Relaxed crystal structures

Gd2Cu2As3O (P4/nmm), relaxed in r2SCAN:
{"group": "P4/nmm", "origin": 2, "cell": {"a": 3.896, "c": 18.773}, "sites": [["Gd", "2c", 0.25, 0.25, 0.1271], ["Gd", "2c", 0.25, 0.25, 0.5617], ["Cu", "4f", 0.75, 0.25, 0.2686], ["As", "2a", 0.75, 0.25, 0], ["As", "2c", 0.25, 0.25, 0.3454], ["As", "2c", 0.25, 0.25, 0.8152], ["O", "2b", 0.75, 0.25, 0.5]]}

Gd3CuO6 (P-1), relaxed in r2SCAN:
{"group": "P-1", "cell": {"a": 7.351, "b": 5.45, "c": 7.028, "alpha": 91.84, "beta": 71.72, "gamma": 91.08}, "sites": [["Gd", "2i", 0.2446, 0.0114, 0.5196], ["Gd", "2i", 0.0844, 0.475, 0.2287], ["Gd", "2i", 0.5783, 0.4698, 0.2288], ["Cu", "1a", 0, 0, 0], ["Cu", "1d", 0.5, 0, 0], ["O", "2i", 0.1533, 0.7868, 0.8159], ["O", "2i", 0.661, 0.805, 0.8011], ["O", "2i", 0.1366, 0.2686, 0.8645], ["O", "2i", 0.6286, 0.2866, 0.8892], ["O", "2i", 0.0077, 0.7429, 0.4849], ["O", "2i", 0.4936, 0.7442, 0.4841]]}

Gd2Cu2As3O (P21/m), relaxed in r2SCAN:
{"group": "P2_1/m", "cell": {"a": 3.904, "b": 3.898, "c": 18.773, "beta": 89.57}, "sites": [["Gd", "2e", 0.2633, 0.25, 0.1286], ["Gd", "2e", 0.2479, 0.25, 0.5615], ["Cu", "2e", 0.759, 0.25, 0.2692], ["Cu", "2e", 0.7414, 0.25, 0.7308], ["As", "2e", 0.7867, 0.25, 0.0012], ["As", "2e", 0.256, 0.25, 0.3457], ["As", "2e", 0.2389, 0.25, 0.815], ["O", "2e", 0.75, 0.25, 0.5001]]}
